NaBaAs (P-62m)

This crystal was modelled from KBaSb (P-62m; itself a constructed crystal) by replacing Sb by As, then replacing K by Na.

Method
We optimised the atoms and lattice with plane-wave PBEsol in GPAW, keeping the symmetry. For comparison we relaxed it with the hybrid HSE06 (VASP), the machine-learned potential SevenNet-0 and r2SCAN (VASP).

Computing times, on virtual CPUs of a shared Intel Xeon server
Method | k-points | One run
PBEsol (GPAW) | 4×4×5 | 93 s on 2 CPUs
r2SCAN (VASP) | 4×4×5 | not given
MS-B86bl (VASP) | 4×4×5 | not given
HSE06 (VASP) | 2×2×3 | not given
SevenNet-0 | n/a | under 1 s on 1 CPU
One run is the wall time to compute the 9-atom cell from scratch, at fixed geometry with those k-points, plus any analysis of its bands, orbitals and charges, which differs between methods. Semilocal runs correct the energies, forces and stresses of HSE06 (VASP) for a coarse k-mesh, and a single run's time leaves them out.

The HSE06 k-mesh is coarse, which can put its gap about 0.1 eV off.

Structure
The crystal is hexagonal (P-62m). Its primitive cell in extended XYZ format, in Å:
9
Lattice="8.0438 0 0 -4.0219 6.9661 0 0 0 4.749" pbc="T T T"
Na 1.947 0 0
Na 3.048 5.28 0
Na -0.974 1.686 0
As 0 0 2.375
As 0 4.644 0
As 4.022 2.322 0
Ba 4.717 0 2.375
Ba 1.663 2.881 2.375
Ba -2.359 4.085 2.375

Properties
Property | PBEsol | HSE06 | SevenNet-0 | r2SCAN
Band gap (eV) | 0.67 | 1.39 | n/a | 1.20
Formation energy (eV/atom) | −0.865 | −1.009 | −0.884 | −1.081
Volume per atom (Å³) | 29.57 | 30.21 | 31.12 | 30.27
Bulk modulus (GPa) | 33 | n/a | 26 | n/a
Harmonic-mean electron mass (m_e) | 0.171 | 0.182 | n/a | 0.259
Harmonic-mean hole mass (m_e) | 0.24 | 0.32 | n/a | 0.34
Shear modulus (GPa) | 22 | n/a | 11 | n/a
Debye temperature from elasticity (K) | 240 | n/a | 175 | n/a
Highest TO phonon at Γ (cm⁻¹) | 188 | n/a | 155 | n/a

In PBEsol the gap is direct; the valence edge is mainly As p; the conduction edge is mainly Na s, As s and Ba d. Hartree-Fock in the program VASP has no result, as it failed a test of convergence.

Stability
At 0 K, PBEsol finds no imaginary vibration at the zone centre.